Relaxed structures: amorphous As32Ge25Te28Se15

A learned potential made each cell by melting and quenching, and DFT then relaxed it at 0 K.

A cell of the glass, with its volume free (32 As, 25 Ge, 15 Se and 28 Te atoms), relaxed in r2SCAN+rVV10:
100
Lattice="14.3978 0 0 0 14.3978 0 0 0 14.3978" pbc="T T T"
As 7.166 3.579 0.246
Ge 9.133 8.953 0.4
Te 11.705 9.458 0.788
Te 5.174 7.572 0.961
As 13.088 12.777 0.987
As 1.17 3.755 1.124
As 10.107 2.202 1.205
As 10.968 6.329 1.305
As 1.454 9.296 1.269
Se 8.145 10.895 1.356
As 13.912 0.683 1.527
Se 4.458 11.639 1.692
As 8.535 6.932 1.776
As 14.234 7.442 1.813
Ge 6.065 9.898 1.863
Te 5.205 3.982 2.214
As 1.724 5.857 2.339
Te 11.721 3.965 2.471
Te 0.346 11.369 2.545
Ge 2.863 2.712 2.64
Te 2.818 0.107 2.695
As 11.291 12.546 2.696
Te 6.656 14.15 2.697
Ge 10.641 0.523 3.004
Ge 4.228 7.552 3.436
As 2.175 8.976 3.639
As 12.892 1.224 3.738
Ge 3.766 10.854 3.888
Ge 8.461 0.867 4.216
Te 8.162 3.495 4.276
As 0.608 5.122 4.446
As 13.025 13.187 4.389
As 4.782 0.288 4.491
Te 5.989 9.411 4.485
As 1.496 2.795 4.706
As 4.152 5.448 4.833
As 10.666 3.921 4.968
Te 12.877 9.345 5.023
Te 10.165 6.43 5.425
Ge 3.82 12.676 5.587
As 2.089 6.502 5.843
Se 7.649 14.056 6.129
As 12.576 7.105 6.291
Te 1.599 13.67 6.315
Te 11.285 13.083 6.354
Te 6.149 6.042 6.463
Te 3.235 2.884 6.627
Se 1.78 9.557 7.017
Ge 14.122 10.984 7.036
Se 4.97 11.789 7.478
Ge 1.92 4.917 7.745
As 4.407 7.483 7.78
Te 9.008 9.029 7.944
Ge 12.072 0.376 8.198
Ge 8.304 0.733 8.158
As 10.319 2.122 8.24
Ge 11.451 8.182 8.207
Te 14.337 1.706 8.307
Ge 13.821 4.446 8.336
Te 6.58 2.665 8.478
Ge 2.973 10.903 8.552
Ge 8.404 6.425 8.875
Se 12.853 9.85 9.132
Te 1.335 12.779 9.25
As 5.896 8.751 9.295
Ge 10.763 11.415 9.317
As 3.671 5.716 9.354
Se 8.187 13.374 9.733
Te 11.027 6.197 9.972
Se 12.235 13.431 10.133
As 4.999 0.314 10.229
Se 3.376 2.073 10.324
Ge 8.021 4.018 10.266
Ge 3.777 9.422 10.397
Se 9.981 2.37 10.616
Te 2.129 7.413 10.645
Se 6.79 7.013 10.693
Te 0.135 4.467 10.92
Ge 13.497 1.998 11.041
Ge 9.839 14.107 11.508
Te 0.66 11.064 11.566
Te 10.379 11.159 12.068
Ge 4.082 13.178 12.08
Ge 6.161 1.182 12.298
Ge 10.585 7.411 12.274
As 8.728 9.072 12.316
Se 6.218 3.614 12.375
Se 5.965 11.734 12.512
Se 0.681 0.635 12.556
Ge 2.609 1.944 12.567
As 4.303 9.982 12.724
As 12.675 8.615 12.898
As 2.504 11.649 13.244
Te 2.789 4.326 13.575
As 10.24 5.309 13.57
Te 8.051 0.164 13.664
Se 4.285 0.665 13.818
Te 13.924 6.44 13.791
As 7.821 5.932 14.047
Te 12.143 1.522 14.106

A cell of the glass, with its volume free (32 As, 25 Ge, 15 Se and 28 Te atoms), relaxed in r2SCAN+rVV10:
100
Lattice="14.3192 0 0 0 14.3192 0 0 0 14.3192" pbc="T T T"
Te 2.288 3.98 0.136
As 5.402 1.977 0.205
Ge 3.472 6.633 0.187
As 13.914 11.995 0.278
As 12.387 5.039 0.414
Se 5.813 5.679 0.37
As 7.052 0.177 0.724
Te 12.603 1.379 0.778
As 1.152 10.086 0.801
As 2.827 13.777 0.769
Te 4.417 11.418 0.873
As 13.92 8.169 0.998
Ge 8.375 9.792 0.99
Se 6.04 9.311 1.2
Ge 6.501 3.739 1.517
As 8.974 4.091 1.527
Te 9.103 12.065 2.007
As 3.95 1.211 2.119
Te 9.261 7.637 2.109
As 0.792 13.225 2.104
Te 2.991 7.538 2.798
As 5.743 13.897 2.793
As 1.764 11.023 2.993
Te 9.307 1.844 3.363
As 5.379 6.708 3.523
Se 12.292 9.562 3.454
Te 0.016 5.122 3.644
Se 12 13.417 3.732
Se 5.693 3.6 3.772
Ge 6.827 1.499 3.911
As 11.948 3.818 3.897
As 6.771 8.723 3.957
Se 0.779 1.665 4.126
Ge 10.696 11.373 4.057
Ge 14.19 10.498 4.506
As 8.633 5.415 4.832
As 11.128 5.951 4.816
As 4.944 9.992 5.04
Ge 13.581 12.701 5.338
Se 3.373 13.375 5.438
Ge 0.886 3.594 5.557
Ge 1.152 14.28 5.732
As 12.223 2.189 5.826
As 5.293 6.356 5.993
As 7.553 7.392 5.957
Te 6.807 11.519 6.088
As 6.637 1.042 6.358
Se 3.129 3.724 6.351
As 0.483 9.101 6.474
Ge 9.741 11.254 6.58
As 4.217 8.419 6.83
Te 9.068 0.115 6.896
Ge 8.523 4.215 6.94
Ge 10.228 2.472 7.229
Te 12.318 5.85 7.179
Te 10.394 8.69 7.161
Ge 4.473 0.078 7.356
As 13.538 3.542 7.387
Se 6.468 3.094 7.493
Se 1.649 10.881 7.632
Te 12.302 12.403 7.594
Ge 12.699 9.744 7.691
Te 1.042 0.677 8.234
As 3.206 2.136 8.213
As 5.996 8.559 8.513
Ge 6.331 11.065 8.639
Se 8.494 5.699 8.789
As 4.948 13.045 9.438
Se 10.904 2.484 9.525
Te 1.978 7.386 9.714
Te 8.706 11.159 9.662
Ge 1.187 9.842 9.754
Ge 9.324 13.748 9.937
Se 13.158 9.506 10.033
Ge 9.879 4.492 10.332
Ge 4.499 7.555 10.331
Te 6.79 0.328 10.393
Te 4.776 4.871 10.515
Te 11.652 6.307 10.887
Te 0.284 4.144 11.044
Te 13.073 13.631 11.117
Te 3.354 1.175 11.515
Te 2.478 11.116 11.613
Ge 2.765 3.727 11.798
Te 8.073 3.767 12.052
As 7.707 7.764 12.306
Ge 0.744 12.837 12.55
Te 5.189 8.592 12.658
Te 9.53 13.418 12.803
Se 8.806 9.781 12.944
As 11.738 3.097 13.303
Se 0.861 7.476 13.312
Te 5.965 12.748 13.329
As 1.561 0.692 13.363
Ge 0.152 5.197 13.418
Ge 10.971 6.686 13.425
Ge 11.959 13.682 13.469
Te 11.919 9.129 13.927
As 9.414 2.526 13.976
Ge 8.519 6.229 14.245

A cell of the glass, with its volume free (32 As, 25 Ge, 15 Se and 28 Te atoms), relaxed in r2SCAN+rVV10:
100
Lattice="14.3636 0 0 0 14.3636 0 0 0 14.3636" pbc="T T T"
Te 0.857 8.671 0.256
Se 10.486 13.073 0.774
Ge 11.128 10.812 1.001
Ge 5.898 11.896 1.013
Te 12.303 1.975 1.086
Te 4.317 9.828 1.084
Te 1.09 4.89 1.342
Se 12.176 6.529 1.765
Te 6.351 2.133 1.868
Te 8.904 9.802 1.897
As 13.697 12.941 2.09
Te 4.553 6.181 2.229
Ge 9.679 6.435 2.33
Te 1.917 12.586 2.447
Te 3.757 1.67 2.623
Se 12.839 10.694 2.607
Ge 3.046 4.186 2.881
As 7.769 0.292 3.23
Te 9.656 3.757 3.325
Te 6.015 12.683 3.487
As 13.551 14.11 4.274
Te 0.346 8.386 4.539
Ge 7.21 3.53 4.572
As 5.625 6.051 4.636
Te 10.982 13.95 4.622
Se 13.133 4.117 4.728
Te 10.579 7.44 4.73
Te 6.496 8.525 4.743
As 2.173 12.04 5.005
As 2.353 4.379 5.249
Ge 0.386 5.842 5.302
As 14.081 11.937 5.312
Se 7.614 1.157 5.448
Ge 10.749 4.492 5.774
As 3.587 6.32 6.066
Se 2.691 14.152 6.055
Ge 8.394 7.426 6.161
Ge 11.002 1.684 6.268
As 12.986 8.775 6.515
Se 9.629 10.966 6.786
Te 7.811 5.051 7.042
Se 6.136 13.023 6.957
Ge 14.076 3.48 7.131
As 4.57 2.852 7.176
Se 13.093 1.3 7.434
As 5.331 10.808 7.418
Ge 14.067 6.753 7.51
As 2.033 9.403 7.524
As 13.797 12.561 7.632
Ge 8.298 12.611 7.911
As 4.564 5.174 8.049
Ge 8.65 9.111 7.957
As 14.215 10.226 8.196
Ge 1.739 13.543 8.19
Te 9.385 0.606 8.32
As 2.328 2.435 8.291
Te 12.326 5.155 8.489
Te 3.187 11.275 9.027
Te 6.141 2.27 9.246
As 1.415 7.542 9.153
As 6.742 9.89 9.309
As 2.642 4.543 9.602
Te 10.303 8.226 9.811
As 3.019 0.793 10.087
Te 9.842 3.733 10.211
As 7.681 12.028 10.188
As 11.15 14.179 10.153
Se 6.675 6.167 10.372
As 14.011 8.819 10.429
Se 13.746 2.574 10.749
Ge 4.091 2.941 10.839
Te 10.262 11.756 10.764
Ge 9.006 6.205 10.899
Te 0.066 12.783 11.173
Ge 0.968 0.893 11.444
As 3.508 8.642 11.351
Ge 7.545 2.761 11.844
Te 13.048 6.267 11.929
As 4.2 12.291 12.105
As 0.435 4.217 12.238
Ge 1.373 9.577 12.183
Ge 10.515 0.826 12.36
As 11.103 3.271 12.522
Ge 5.78 5.989 12.591
As 7.194 9.375 12.659
Se 8.171 0.577 12.79
Te 3.277 6.56 12.866
Ge 4.813 9.984 12.895
As 1.817 11.91 12.944
Te 5.097 3.493 13.261
Se 11.573 9.581 13.298
As 9.373 6.527 13.358
Se 1.661 1.254 13.714
Ge 12.334 14.099 13.853
Te 8.988 3.966 13.964
Se 4.845 13.589 14.03
As 7.165 7.344 14.143
Ge 12.836 7.729 14.193
As 7.977 11.155 14.203
Ge 0.047 2.944 14.338

A cell of the glass, with its volume free (32 As, 25 Ge, 15 Se and 28 Te atoms), relaxed in r2SCAN+rVV10:
100
Lattice="14.2678 0 0 0 14.2678 0 0 0 14.2678" pbc="T T T"
Te 8.876 1.087 0
Te 14.023 4.604 0.203
Te 3.665 9.402 0.245
Se 11.453 12.327 0.17
Te 1.425 12.735 0.209
Ge 2.286 5.405 0.487
Te 6.146 6.231 0.662
Te 8.046 9.178 0.75
Ge 13.321 13.578 0.856
Te 3.314 3.194 1.561
Te 2.097 7.691 1.761
As 5.868 11.965 1.943
Te 8.523 12.052 1.888
As 5.719 9.488 1.966
Te 12.262 8.007 2.1
Ge 9.286 4.318 2.196
Te 14.049 10.125 2.548
Se 11.407 3.311 2.741
As 1.206 2.699 3.129
Se 7.351 3.235 3.158
Se 13.219 14.004 3.209
Te 4.769 0.703 3.406
As 9.065 6.521 3.391
As 1.016 12.891 3.649
Te 8.791 14.255 3.634
As 0.148 5.842 4.004
Se 4.904 6.131 3.962
Ge 2.291 0.713 4.176
As 5.131 12.516 4.25
Ge 7.068 5.29 4.33
Ge 12.294 4.561 4.559
Ge 5.88 8.37 4.667
As 1.909 4.35 4.874
Ge 13.907 9.789 5.137
Ge 7.352 12.871 5.294
As 10.261 5.697 5.395
Te 3.436 9.52 5.412
As 11.475 9.957 5.49
Te 8.183 10.438 5.509
Ge 0.408 7.509 5.855
As 9.359 2.309 5.987
Te 12.773 2.432 6.012
As 0.778 11.889 5.989
As 6.936 1.839 6.364
Ge 11.23 7.699 6.432
As 2.743 7.259 6.737
Te 2.337 0.998 6.763
Ge 0.867 3.133 6.779
Ge 6.885 5.412 6.842
Se 13.056 12.935 6.841
As 9.88 0.124 7.161
Se 6.203 7.714 7.184
Se 4.834 4.396 7.539
As 7.456 13.956 7.469
Se 13.136 6.815 7.563
Ge 11.914 10.999 7.698
Te 4.492 10.967 7.835
As 10.131 3.595 7.988
Ge 7.448 9.859 8.077
Ge 1.815 10.423 8.404
As 6.368 2.808 8.54
Te 9.578 7.842 8.492
As 8.068 4.579 8.824
Te 1.121 4.333 9.11
Te 9.862 11.819 9.124
Te 2.45 7.934 9.214
As 13.302 9.809 9.337
Te 10.049 1.383 9.476
Te 4.355 14.157 9.523
Te 13.761 0.431 9.681
As 11.485 8.352 10.252
Ge 1.882 13.929 10.638
Ge 13.961 2.808 10.706
Se 5.856 6.484 10.726
Se 1.861 11.464 10.744
Ge 4.509 11.561 10.651
Se 3.826 2.939 10.888
Se 11.885 3.839 11.217
As 6.385 9.64 11.185
As 10.437 10.365 11.278
As 5.535 1.307 11.385
As 12.757 11.259 11.357
Ge 4.726 4.877 11.98
Te 8.995 6.475 11.998
Ge 12.98 5.928 12.11
Te 7.332 11.883 12.103
As 8.2 3.905 12.42
Se 2.683 5.975 12.489
Ge 6.755 7.791 12.824
Ge 10.915 14.164 12.759
Te 13.758 9.363 12.932
Ge 2.19 0.461 12.996
Ge 0.507 2.415 13.04
As 4.886 12.227 13.055
As 4.613 0.412 13.488
As 11.019 6.362 13.734
As 6.102 3.948 13.777
Se 12.723 1.365 13.991
As 11.402 8.808 14.03
As 9.862 3.528 14.138

A cell of the glass, with its volume free (32 As, 25 Ge, 15 Se and 28 Te atoms), relaxed in r2SCAN+rVV10:
100
Lattice="14.3937 0 0 0 14.3937 0 0 0 14.3937" pbc="T T T"
As 8.876 5.271 0.125
Te 13.864 12.039 0.116
Te 5.191 11.41 0.165
As 10.519 3.41 0.362
Ge 1.852 0.533 0.714
Se 8.77 10.057 0.706
As 10.04 13.133 0.802
Ge 14.236 9.588 0.919
Te 3.61 2.454 1.059
Te 5.263 7.619 1.213
Se 7.268 1.42 1.479
As 13.251 4.381 1.702
Te 1.148 5.602 1.732
Se 2.1 9.527 1.673
Ge 12.054 12.196 1.989
Ge 5.565 5.111 2.058
As 6.747 11.113 2.266
Ge 9.646 7.54 2.394
Ge 9.219 0.459 2.47
As 8.098 5.449 2.526
Te 12.204 9.585 2.596
Ge 1.169 13.581 2.693
As 6.838 8.719 2.983
Te 12.035 6.284 3.09
Ge 2.175 11.323 3.249
Te 13.092 14.117 3.415
Se 10.586 2.063 3.628
Te 4.578 12.068 3.866
As 1.74 4.357 4.042
Ge 9.01 3.796 4.126
Se 8.166 13.686 4.335
As 0.221 2.368 4.378
As 8.929 10.657 4.474
Te 2.354 0.73 4.559
Te 4.627 5.368 4.693
As 9.756 8.35 4.863
As 5.699 8.849 5.212
Se 7.026 3.01 5.275
As 0.637 6.158 5.299
As 2.867 7.332 5.348
Te 0.841 10.652 5.346
Te 11.103 11.663 5.615
As 11.975 9.155 5.743
Te 10.613 5.044 5.774
Ge 7.812 0.942 6.055
As 6.713 6.68 6.069
As 7.292 10.448 6.338
Ge 2.081 12.791 6.488
Te 13.759 2.633 6.842
Ge 8.501 8.327 7.105
Se 9.927 1.231 7.233
Ge 0.66 4.811 7.358
Te 5.996 14.063 7.443
Se 14.304 13.374 7.488
Ge 3.378 6.51 7.64
Se 2.904 4.172 7.768
Ge 9.901 3.687 7.904
Te 10.956 8.696 8.221
As 5.703 6.571 8.334
Se 8.889 12.374 8.402
As 4.154 1.134 8.667
Ge 11.274 11.483 8.801
As 5.371 8.961 8.886
Se 11.821 3.905 9.233
Se 14.254 6.117 9.247
Ge 9.21 0.316 9.549
Ge 1.962 7.224 9.523
Te 3.446 13.143 9.502
As 1.916 9.732 9.589
Ge 0.867 13.865 9.582
Te 8.097 4.169 9.664
Se 11.697 0.062 9.826
As 7.654 9.221 9.86
As 7.199 11.664 9.998
Se 0.981 1.811 10.129
Te 13.777 10.13 10.11
As 4.953 2.159 10.848
Ge 10.34 4.397 11.186
Ge 4.753 8.442 11.256
As 0.044 12.391 11.43
Te 3.417 6.203 11.463
Te 10.51 7.135 11.617
Te 10.711 10.94 11.677
Ge 2.691 1.733 11.831
Ge 12.058 13.241 11.834
Te 2.933 10.154 12.003
As 8.432 12.299 11.995
As 7.056 8.364 12.128
Te 6.003 0.257 12.311
As 10.121 1.97 12.792
Te 2.615 13.736 12.923
Te 6.891 4.256 13.154
Ge 7.313 10.511 13.33
Ge 7.733 1.792 13.532
Te 14.208 7.728 13.499
As 2.01 3.413 13.577
As 12.431 4.657 13.748
As 11.599 0.219 13.931
As 11.677 7.007 13.944
Se 0.137 2.02 14.261

A cell of the glass, with its volume free (32 As, 25 Ge, 15 Se and 28 Te atoms), relaxed in r2SCAN+rVV10:
100
Lattice="14.3814 0 0 0 14.3814 0 0 0 14.3814" pbc="T T T"
Te 8.327 11.772 0.188
Te 9.966 8.161 0.523
Te 0.061 0.316 0.612
As 7.457 3.163 0.88
Te 3.401 2.245 1.105
As 12.187 10.855 1.151
As 4.035 9.629 1.344
Te 10.638 0.537 1.551
Ge 6.02 8.109 1.596
Ge 12.083 3.069 1.782
Te 4.695 12.111 1.96
Se 5.322 5.86 2.138
As 13.097 12.896 2.231
Se 12.394 6.418 2.441
Ge 2.504 4.569 2.471
As 13.718 9.568 2.701
Te 6.934 1.561 2.843
Ge 9.416 8.627 3.007
As 0.588 11.638 3.247
Se 10.353 3.779 3.334
Se 7.111 8.867 3.533
Te 0.329 3.252 3.685
Ge 9.466 1.544 3.779
Se 10.089 10.759 3.841
Te 1.574 7.38 3.974
Ge 13.964 5.733 4.099
As 10.97 7.179 4.352
Ge 5.602 5.585 4.524
Ge 12.009 9.48 4.479
Ge 4.738 12.325 4.542
Te 3.827 3.767 4.84
Se 7.865 5.061 4.877
As 12.954 0.005 4.975
Se 7.038 12.151 5.056
Se 4.409 0.185 5.221
As 2.048 0.211 5.528
As 14.069 12.173 5.499
Te 3.014 10.768 5.796
Te 10.538 13.816 5.807
Ge 2.418 5.996 6.108
Te 4.774 7.593 6.09
Te 13.2 5.384 6.615
As 12.903 10.3 6.617
Se 9.668 7.72 6.95
As 1.616 12.623 7.02
Ge 8.527 5.587 7.126
Se 9.956 3.697 7.157
Te 13.586 1.271 7.268
As 1.766 1.968 7.287
Ge 7.118 12.823 7.36
As 7.822 0.863 7.585
Ge 11.161 11.877 7.577
As 11.893 7.373 7.888
Te 1.724 8.245 8.2
Te 8.761 10.965 8.266
Te 4.878 12.286 8.571
Ge 4.105 7.162 8.69
Te 5.76 1.847 8.843
Se 7.087 5.59 8.975
As 10.919 3.632 9.334
Se 3.753 4.894 9.461
As 12.395 12.356 9.646
Te 1.596 0.768 9.689
Te 11.552 0.411 9.8
Ge 8.97 0.714 9.802
Te 11.116 6.156 10.091
Te 5.436 8.89 10.196
As 0.52 7.296 10.324
Ge 5.641 14.05 10.321
Ge 8.015 7.493 10.376
Te 1.553 11.025 10.714
As 9.004 3.009 10.83
Ge 1.788 5.231 10.785
Te 14.215 3.395 10.952
As 7.878 13.238 10.972
Ge 10.67 11.488 11.305
As 3.243 1.935 11.433
Ge 1.862 8.695 11.85
Te 12.173 9.259 11.84
As 3.958 14.05 12.109
As 4.222 8.168 12.431
As 10.725 2.215 12.459
Se 7.419 6.269 12.485
As 13.67 13.851 12.612
As 13.507 5.304 12.735
As 7.007 10.266 12.89
Se 2.668 5.379 13.05
As 0.972 12.065 13.061
Se 11.53 12.918 13.202
Ge 1.45 2.117 13.294
Ge 7.69 13.984 13.292
As 4.554 10.438 13.42
Te 11.131 4.572 13.652
Ge 13.675 10.364 13.651
As 5.462 2.648 13.824
As 5.421 0.186 14.041
Ge 7.545 8.105 13.992
Ge 9.017 1.524 14.142
Te 0.896 8.371 14.24
As 0.871 4.386 14.28
